Relaxed surfaces of YF3 (Pnma)

Miller indices refer to the conventional cell with roughly a = 6.4 Å, b = 6.8 Å, c = 4.4 Å. A slab's termination, or an adsorbate's site, needn't be the most stable one. Unless it was free, the lattice is the bulk crystal's, which may come from another functional.

A (121) slab (60 F and 20 Y atoms), relaxed in r2SCAN:
80
Lattice="7.734 0 0 -2.7852 9.9573 0 0 0 28.0566" pbc="T T F"
F 6.593 0.922 7.722
F 2.745 1.761 7.928
F 0.198 3.418 8.02
F -1.141 5.772 7.954
F 4.739 3.832 8.142
Y 4.786 1.751 8.622
Y 0.747 1.396 8.85
F -0.95 9.42 8.814
F 2.577 5.314 9.06
F 3.744 7.745 9.1
Y 4.75 5.821 9.17
Y 0.419 5.248 9.42
F 1.778 9.912 9.908
F -1.22 6.936 10.05
F 6.565 1.928 10.061
F 1.253 3.244 10.083
F 6.214 4.462 10.429
F 1.22 7.373 10.362
F 4.107 2.716 10.517
F 5.022 9.446 10.637
F 2.114 1.102 10.737
Y -0.544 8.814 10.943
Y 3.074 8.508 11.143
F 4.27 6.553 11.289
F 0.969 5.017 11.723
Y 5.835 2.822 12.02
Y 2.269 3.022 11.959
F 6.098 0.579 12.304
F 4.089 4.302 12.423
F 1.194 9.009 12.436
F 0.262 2.29 12.527
F -0.895 7.181 12.648
F 3.793 1.768 12.979
F -1.131 9.894 12.975
F 4.418 8.41 13.104
F -1.294 4.678 13.212
F 2.525 6.672 13.161
Y 4.699 6.244 13.558
F 1.922 4.053 13.875
Y 0.558 5.914 13.866
Y 7.487 0.432 14.191
F 6.123 2.293 14.182
Y 3.346 0.101 14.498
F 1.604 1.668 14.844
F 2.734 9.631 14.896
F 0.841 7.893 14.953
F 4.252 4.578 15.078
F -1.343 6.409 15.081
F -1.579 9.122 15.409
F 0.049 4.055 15.53
F 3.955 2.044 15.634
F 4.065 7.294 15.62
F 1.947 5.767 15.752
Y 2.209 3.524 16.037
Y 5.776 3.323 16.097
F 7.076 1.329 16.333
F 0.99 9.75 16.768
Y 2.185 7.795 16.913
Y -1.931 7.489 17.113
F 5.931 5.244 17.319
F 0.237 6.857 17.419
F 3.938 3.63 17.54
F 1.831 1.883 17.628
F 4.04 8.93 17.694
F 6.792 3.102 17.973
F 1.48 4.418 17.995
F -1.254 9.367 18.007
F 3.481 6.391 18.149
Y -0.109 1.098 18.636
Y 3.295 0.525 18.887
F 5.468 1.031 18.996
F 1.515 8.558 18.957
Y -0.436 4.95 19.207
F -1.524 6.883 19.242
Y 3.259 4.594 19.434
F 3.306 2.514 19.915
F 0.113 2.928 20.037
F 1.451 0.573 20.103
F 5.3 4.585 20.129
F 1.452 5.424 20.334

A (221) slab (72 F and 24 Y atoms), relaxed in r2SCAN:
96
Lattice="9.3685 0 0 4.3419 9.9183 0 0 0 27.1145" pbc="T T F"
F 12.213 6.887 7.371
F 5.665 7.535 7.629
F 6.234 4.843 8.035
F 8.877 5.512 8.05
F 6.406 2.16 8.085
F 9.985 3.052 8.17
F 3.575 3.947 8.181
Y 10.29 7.116 8.331
Y 6.458 9.417 8.345
F 3.865 0.752 8.394
F 10.506 9.234 8.518
F 4.347 9.619 8.605
Y 4.446 5.936 8.684
Y 7.899 3.588 8.772
F 8.093 7.949 8.849
F 11.343 5.522 9.306
F 1.59 1.21 9.801
Y 2.196 3.382 9.806
Y 5.706 1.042 9.858
F 7.982 1.535 9.862
F 6.13 6.163 10.291
F 3.533 7.491 10.265
F 6.049 8.646 10.304
F 6.399 3.399 10.479
F 9.366 3.686 10.535
F 9.941 7.276 10.454
F 4.011 4.735 10.582
F 3.937 2.184 10.681
Y 9.25 0.025 10.842
Y 7.802 7.527 11.15
F 11.387 9.423 11.074
F 8.509 9.634 11.142
F 7.943 5.378 11.806
F 10.827 5.308 11.976
F 1.869 2.724 12.051
Y 5.682 4.818 12.09
Y 11.53 7.383 12.158
F 5.771 1.404 12.325
F 1.694 0.135 12.376
F 8.694 1.53 12.457
F 6.307 7.259 12.727
F 3.946 8.676 12.688
Y 9.417 3.859 12.83
F 3.871 6.045 12.816
F 9.309 7.479 12.797
Y 3.577 1.392 12.886
F 7.159 3.441 13.219
F 4.202 3.523 13.243
F 10.878 9.17 13.871
F 7.92 9.252 13.895
Y 7.161 1.383 14.229
F 5.77 5.214 14.318
F 11.209 6.648 14.298
Y 5.662 8.835 14.284
F 1.765 4.018 14.426
F 8.773 5.435 14.387
F 2.044 1.245 14.657
F 9.043 2.64 14.739
F 4.967 1.371 14.789
Y 3.55 5.31 14.957
Y 9.398 7.875 15.024
F 8.868 0.051 15.063
F 4.253 7.386 15.138
F 7.136 7.315 15.309
F 6.571 3.059 15.972
F 3.693 3.27 16.04
Y 7.277 5.166 15.965
Y 1.487 2.75 16.272
F 6.8 0.591 16.434
F 11.068 7.958 16.532
F 5.713 9.007 16.58
F 8.68 9.294 16.635
F 5.139 5.418 16.661
F 9.03 4.047 16.81
F 11.546 5.202 16.849
F 8.95 6.531 16.823
F 2.756 1.24 17.253
F 9.147 1.565 17.313
Y 5.031 1.733 17.256
Y 12.884 9.311 17.309
F 3.737 7.171 17.809
F 6.986 4.744 18.266
Y 7.18 9.105 18.342
Y 10.633 6.757 18.43
F 1.364 3.074 18.51
F 4.574 3.46 18.596
F 6.873 2.022 18.721
Y 8.621 3.276 18.769
Y 4.79 5.578 18.783
F 11.505 8.747 18.933
F 5.094 9.641 18.944
F 4.332 0.615 19.029
F 6.202 7.181 19.065
F 8.846 7.85 19.08
F 9.414 5.159 19.485
F 2.867 5.806 19.744

A (210) slab (96 F and 32 Y atoms), relaxed in r2SCAN:
128
Lattice="8.7491 0 0 0 15.1341 0 0 0 26.2533" pbc="T T F"
F 2.144 6.906 7.616
F 6.519 6.906 7.616
F 0.053 14.473 7.616
F 4.427 14.473 7.616
F 3.796 3.541 7.947
F 8.17 3.541 7.947
F 2.776 11.108 7.947
F 7.15 11.108 7.947
F 2.264 1.223 8.04
F 6.639 1.223 8.04
F 4.307 8.79 8.04
F 8.681 8.79 8.04
Y 0.113 1.416 8.713
Y 4.488 1.416 8.713
Y 2.084 8.983 8.713
Y 6.458 8.983 8.713
Y 2.622 5.181 8.845
Y 6.996 5.182 8.845
Y 3.95 12.748 8.845
Y 8.324 12.749 8.845
F 1.55 3.287 9.454
F 5.925 3.287 9.454
F 0.427 5.683 9.54
F 4.802 5.683 9.54
F 0.647 10.854 9.454
F 5.021 10.854 9.454
F 1.77 13.25 9.54
F 6.144 13.25 9.54
F 2.8 7.204 9.986
F 7.175 7.204 9.986
F 3.771 14.771 9.986
F 8.146 14.771 9.986
F 1.528 0.872 10.547
F 5.902 0.872 10.547
F 0.669 8.439 10.547
F 5.044 8.439 10.547
F 3.878 2.408 10.721
F 8.253 2.409 10.721
F 2.693 9.975 10.721
F 7.068 9.976 10.721
F 2.744 4.892 11.027
F 7.119 4.893 11.027
F 3.827 12.46 11.027
F 8.201 12.46 11.027
Y 1.845 2.811 11.651
Y 6.22 2.811 11.651
Y 4.19 6.619 11.65
Y 8.565 6.619 11.651
Y 0.351 10.378 11.651
Y 4.726 10.378 11.651
Y 2.381 14.186 11.65
Y 6.756 14.186 11.651
F 0.515 4.543 12.306
F 4.889 4.543 12.306
F 1.682 12.11 12.306
F 6.057 12.11 12.306
F 1.856 7.003 12.557
F 6.231 7.003 12.557
F 0.341 14.57 12.557
F 4.715 14.57 12.557
F 2.654 0.978 12.813
F 7.028 0.978 12.814
F 3.918 8.545 12.813
F 8.292 8.545 12.814
F 0.466 2.207 13.39
F 4.841 2.207 13.389
F 1.731 9.774 13.389
F 6.105 9.774 13.39
F 2.528 3.749 13.646
F 6.903 3.749 13.646
F 4.043 11.316 13.646
F 8.418 11.316 13.646
F 3.869 6.209 13.897
F 8.244 6.209 13.898
F 2.702 13.776 13.897
F 7.076 13.777 13.898
Y 4.032 0.374 14.552
Y 8.407 0.374 14.552
Y 0.194 4.133 14.553
Y 4.568 4.133 14.553
Y 2.539 7.941 14.552
Y 6.913 7.941 14.552
Y 2.003 11.7 14.553
Y 6.378 11.7 14.553
F 1.639 5.859 15.176
F 6.014 5.859 15.176
F 0.557 13.426 15.176
F 4.932 13.427 15.176
F 1.691 0.776 15.482
F 6.065 0.777 15.482
F 0.506 8.344 15.482
F 4.88 8.343 15.482
F 3.715 2.313 15.656
F 8.09 2.313 15.657
F 2.856 9.88 15.656
F 7.231 9.88 15.657
F 1.584 3.547 16.217
F 5.959 3.547 16.217
F 0.613 11.114 16.217
F 4.987 11.114 16.217
F 3.957 5.068 16.662
F 8.332 5.068 16.663
F 2.834 7.464 16.75
F 7.208 7.464 16.75
F 2.614 12.635 16.662
F 6.989 12.635 16.663
F 3.737 15.031 16.75
F 8.112 15.031 16.75
Y 1.763 5.57 17.358
Y 6.137 5.569 17.358
Y 0.434 13.136 17.358
Y 4.808 13.137 17.358
Y 2.3 1.768 17.49
Y 6.675 1.768 17.49
Y 4.271 9.335 17.49
Y 8.645 9.335 17.49
F 0.078 1.961 18.164
F 4.452 1.962 18.163
F 2.119 9.529 18.163
F 6.493 9.528 18.164
F 0.589 7.21 18.256
F 4.963 7.209 18.257
F 1.608 14.776 18.257
F 5.983 14.777 18.256
F 2.24 3.846 18.587
F 6.616 3.845 18.587
F 4.331 11.413 18.587
F 8.705 11.412 18.587

A (031) slab (72 F and 24 Y atoms), relaxed in r2SCAN:
96
Lattice="6.3779 0 0 0 14.8095 0 0 0 30.2604" pbc="T T F"
F 1.44 1.722 7.306
F 5.325 14.351 7.762
F 2.405 13.823 8.118
Y 0.77 0.43 8.632
F 1.543 5.354 9.443
Y 4.089 13.772 9.462
F 4.232 3.303 9.735
F 6.304 13.082 9.725
F 5.332 10.531 9.799
F 5.252 0.834 9.935
F 0.886 2.442 10.028
F 2.178 9.658 10.282
F 2.995 12.031 10.321
F 2.244 0.081 10.381
Y 2.412 4.052 10.659
Y 0.798 11.318 10.791
Y 5.448 2.546 11.412
Y 3.998 10.028 11.484
F 4.235 14.125 11.723
F 3.289 2.021 11.821
F 5.39 6.955 11.761
F 4.317 4.511 11.926
F 6.281 9.443 11.862
F 5.286 11.827 12.015
F 2.153 5.889 12.103
F 1.044 13.172 12.186
F 0.91 3.58 12.315
F 0.16 0.769 12.362
F 3.053 8.208 12.404
F 2.17 10.886 12.549
Y 2.346 0.163 12.7
Y 0.813 7.6 12.803
Y 4.043 6.208 13.413
Y 5.544 13.532 13.505
F 5.32 2.883 13.69
F 6.248 5.606 13.782
F 4.248 10.297 13.797
F 3.34 12.964 13.841
F 4.237 0.56 13.953
F 5.331 7.997 14.071
F 2.088 1.915 14.181
F 3.015 4.321 14.329
F 1.077 9.313 14.323
F 2.158 6.985 14.503
F 0.171 11.726 14.465
F 1.048 14.374 14.486
Y 0.82 3.741 14.674
Y 2.381 11.125 14.818
Y 3.997 2.291 15.442
Y 5.558 9.675 15.586
F 6.207 1.69 15.796
F 4.22 6.431 15.758
F 5.33 13.852 15.774
F 5.301 4.103 15.937
F 3.363 9.095 15.932
F 4.289 11.501 16.079
F 1.047 5.418 16.189
F 2.141 12.856 16.308
F 3.038 0.452 16.419
F 2.13 3.118 16.463
F 0.129 7.81 16.478
F 1.058 10.533 16.57
Y 2.335 7.208 16.848
Y 0.834 14.693 16.755
Y 5.565 5.815 17.457
Y 4.031 13.253 17.561
F 4.208 2.53 17.711
F 3.324 5.208 17.856
F 5.468 9.836 17.945
F 6.218 12.647 17.899
F 5.333 0.243 18.074
F 1.092 1.589 18.245
F 4.225 7.527 18.157
F 2.061 8.905 18.335
F 0.096 3.973 18.398
F 3.089 11.395 18.439
F 0.988 6.461 18.5
F 2.143 14.101 18.537
Y 2.38 3.388 18.776
Y 0.93 10.87 18.848
Y 5.58 2.098 19.469
Y 3.966 9.363 19.602
F 3.383 1.385 19.939
F 4.134 13.335 19.879
F 4.199 3.758 19.979
F 5.491 10.974 20.233
F 1.126 12.582 20.326
F 0.074 0.333 20.535
F 1.046 2.885 20.461
F 2.146 10.113 20.525
F 4.834 8.062 20.817
Y 2.289 14.454 20.798
Y 5.608 12.986 21.628
F 3.973 14.403 22.142
F 1.053 13.875 22.498
F 4.938 11.694 22.954

A (122) slab (72 F and 24 Y atoms), relaxed in r2SCAN:
96
Lattice="8.138 0 0 -2.3515 13.2784 0 0 0 26.7128" pbc="T T F"
F 1.961 10.54 7.403
F 6.04 10.115 7.561
F 5.288 12.897 7.812
Y 4.052 11.122 8.121
F 3.862 3.1 8.39
F -0.358 12.111 8.42
Y -0.011 10.014 8.459
F 0.894 2.143 8.717
F 2.84 12.844 8.836
F 1.163 8.299 9.112
F 3.66 9.348 9.221
F 1.787 4.593 9.346
F 5.086 6.667 9.497
Y 0.758 0.175 9.64
Y 4.84 1.607 9.601
F 5.929 3.648 9.576
Y 3.871 4.891 9.828
F 7.002 1.401 9.928
F 5.259 11.515 9.929
F -1.216 9.171 10.142
F 1.287 10.634 10.144
F 3.044 0.417 10.183
Y -0.013 3.566 10.196
F -0.576 5.688 10.152
Y 2.437 8.725 10.942
F 3.65 2.989 11.043
F 2.793 6.465 11.054
F -0.75 11.859 11.223
F 1.093 1.829 11.273
Y 6.481 7.219 11.271
F 4.697 8.656 11.518
F 5.144 0.666 11.599
F 5.233 5.257 11.586
F 3.318 10.835 11.553
F 0.585 7.605 11.729
Y 1.422 12.159 11.831
F 1.241 4.266 11.916
Y 5.57 10.758 12.065
F 5.194 12.947 12.137
F 6.845 3.035 12.199
F 1.097 10.171 12.736
F -0.738 5.732 12.853
F -1.341 9.024 12.872
Y 2.348 2.598 13.031
F 2.75 0.357 13.093
F 2.753 8.013 13.108
Y 1.476 6.094 13.243
F 3.33 4.691 13.252
Y 6.478 1.079 13.47
F 4.623 2.483 13.46
F 5.204 6.816 13.619
F 2.848 12.439 13.604
Y 5.605 4.575 13.682
F -1.195 11.428 13.841
F 0.553 1.441 13.86
F 4.504 10.28 13.977
F 1.108 4.139 14.514
F 0.408 7.504 14.576
Y 0.032 9.694 14.648
F 6.712 2.907 14.797
Y 4.18 8.292 14.882
F 5.017 12.846 14.983
F 2.721 1.916 15.126
F 2.809 6.508 15.114
F 2.283 9.617 15.16
F 0.905 11.795 15.194
F 6.86 5.345 15.44
Y -0.879 13.232 15.441
F 6.352 8.593 15.49
F 5.16 0.708 15.659
F 4.303 4.184 15.669
Y 3.165 11.727 15.771
Y -0.171 3.607 16.517
F 4.909 6.757 16.529
F 0.392 1.486 16.561
F 4.315 9.817 16.569
F -1.32 11.281 16.57
F 0.951 5.772 16.784
F 0.342 8.937 16.784
Y 4.082 2.282 16.885
F 2.025 3.526 17.137
Y 3.114 5.566 17.112
Y -0.942 6.999 17.073
F 2.867 0.506 17.215
F 6.167 2.58 17.367
F 1.942 11.104 17.492
F 4.439 12.153 17.601
F 2.762 7.608 17.877
F 7.059 5.031 17.996
F 4.091 4.074 18.322
F 5.959 8.341 18.293
Y 5.613 10.438 18.254
Y 1.549 9.33 18.592
F 0.314 7.554 18.901
F -0.438 10.337 19.152
F 3.641 9.911 19.31

A (021) slab (48 F and 16 Y atoms), relaxed in r2SCAN:
64
Lattice="6.3779 0 0 0 11.1193 0 0 0 27.4673" pbc="T T F"
F 1.537 1.841 6.999
F 5.401 10.812 7.819
F 2.481 10.416 8.253
Y 0.833 0.77 8.498
F 1.465 5.745 8.473
F 4.243 3.775 9.061
F 0.906 2.968 9.519
Y 4.159 10.557 9.591
F 5.257 1.399 9.683
Y 2.419 4.655 9.829
F 0.047 10.125 10.014
F 2.302 0.729 10.301
F 5.296 7.8 10.362
Y 5.457 3.316 10.85
F 2.971 9.064 10.761
F 2.152 6.707 10.935
F 4.333 5.353 10.994
Y 0.795 8.502 11.296
F 3.306 2.9 11.368
F 0.917 4.493 11.558
F 4.28 0.231 11.766
F 0.191 1.759 12.105
Y 4.022 7.266 12.151
F 1.08 10.486 12.435
F 5.321 9.154 12.47
Y 2.377 1.219 12.561
F 6.229 6.744 12.593
F 5.316 4.055 13.044
F 2.153 8.238 13.075
F 3.009 5.596 13.397
Y 5.564 11.081 13.643
F 2.108 3.205 13.7
F 4.27 1.823 13.767
Y 0.813 5.067 13.824
F 3.368 10.551 14.07
F 1.062 0.973 14.424
F 4.225 7.909 14.393
Y 4.001 3.809 14.906
F 0.149 9.404 14.874
F 5.298 5.662 15.032
F 1.057 6.993 14.998
Y 2.356 8.881 15.317
F 6.187 3.269 15.362
F 2.098 4.797 15.701
F 5.461 0.535 15.91
F 3.072 2.128 16.1
Y 5.583 7.645 16.171
F 4.226 9.441 16.532
F 2.045 10.794 16.474
Y 0.921 1.712 16.618
F 3.407 7.083 16.706
F 1.082 8.347 17.106
F 4.076 4.299 17.166
F 6.331 6.023 17.454
Y 3.959 0.373 17.639
F 1.121 3.629 17.784
F 5.471 2.06 17.948
Y 2.219 5.59 17.877
F 2.135 1.253 18.406
Y 5.545 4.258 18.969
F 4.912 10.402 18.995
F 3.897 5.731 19.214
F 0.977 5.335 19.648
F 4.84 3.187 20.468

A (031) slab (72 F and 24 Y atoms), relaxed in r2SCAN:
96
Lattice="6.3779 0 0 0 14.8095 0 0 0 28.7274" pbc="T T F"
F 5.975 13.078 7.749
F 2.64 12.561 7.844
Y 4.114 14.131 7.942
F 5.044 1.313 8.033
F 5.522 10.379 7.99
F 2.509 9.963 8.351
F 2.309 0.269 8.652
Y 0.892 11.45 8.899
Y 4.235 9.811 9.729
Y 5.382 2.643 9.874
F 4.585 4.643 9.923
F 5.195 7.408 9.864
F 4.25 14.194 10.021
F 0.184 9.561 10.077
F 5.256 11.846 10.098
F 3.375 2.038 10.196
F 2.079 6.024 10.277
F 1.009 13.25 10.317
F 0.074 0.794 10.6
F 0.859 3.409 10.645
F 2.374 11.042 10.602
F 2.913 8.32 10.656
Y 2.289 0.296 10.949
Y 0.777 7.603 11.033
Y 3.955 6.157 11.473
Y 5.524 13.506 11.761
F 6.188 5.641 11.896
F 5.22 2.982 12.043
F 4.337 10.327 11.961
F 3.326 13.003 12.05
F 4.222 0.565 12.248
F 5.267 7.982 12.275
F 2.071 1.915 12.529
F 2.995 4.369 12.503
F 1.071 9.325 12.508
F 0.209 11.727 12.59
F 2.159 6.97 12.695
F 1.023 14.373 12.687
Y 0.833 3.793 12.909
Y 2.399 11.136 12.934
Y 3.979 2.291 13.79
Y 5.555 9.658 13.77
F 6.186 1.66 14.03
F 4.231 6.35 13.99
F 3.337 9.121 14.017
F 5.334 13.789 13.998
F 4.259 11.508 14.231
F 5.355 4.066 14.287
F 1.023 5.474 14.44
F 2.119 12.841 14.497
F 3.041 0.418 14.71
F 2.147 3.189 14.737
F 0.192 7.879 14.698
F 1.044 10.56 14.729
Y 2.399 7.249 14.937
Y 0.823 14.691 14.957
Y 5.544 5.746 15.818
Y 3.979 13.213 15.794
F 4.219 2.569 16.032
F 5.355 9.976 16.04
F 6.169 12.622 16.138
F 5.307 0.215 16.22
F 3.383 5.17 16.224
F 4.307 7.624 16.198
F 1.111 1.558 16.453
F 2.156 8.975 16.479
F 1.158 6.557 16.684
F 3.052 11.346 16.677
F 0.19 3.898 16.832
F 2.041 14.022 16.766
Y 0.853 10.843 16.966
Y 2.423 3.383 17.254
Y 5.6 1.936 17.694
Y 4.089 9.243 17.778
F 3.465 1.219 18.072
F 5.519 6.13 18.082
F 6.304 8.745 18.127
F 4.004 13.307 18.126
F 5.369 11.099 18.41
F 4.299 3.516 18.45
F 3.003 7.501 18.531
F 1.122 12.503 18.629
F 2.127 10.154 18.706
F 6.194 14.787 18.65
F 1.793 4.897 18.805
F 1.182 2.132 18.863
Y 0.996 6.897 18.853
Y 2.142 14.537 18.998
Y 5.486 12.898 19.828
F 4.069 9.27 20.075
F 3.869 14.386 20.377
F 1.334 8.226 20.695
F 0.856 13.969 20.737
Y 2.264 10.217 20.786
F 3.737 11.788 20.883
F 0.403 11.271 20.979
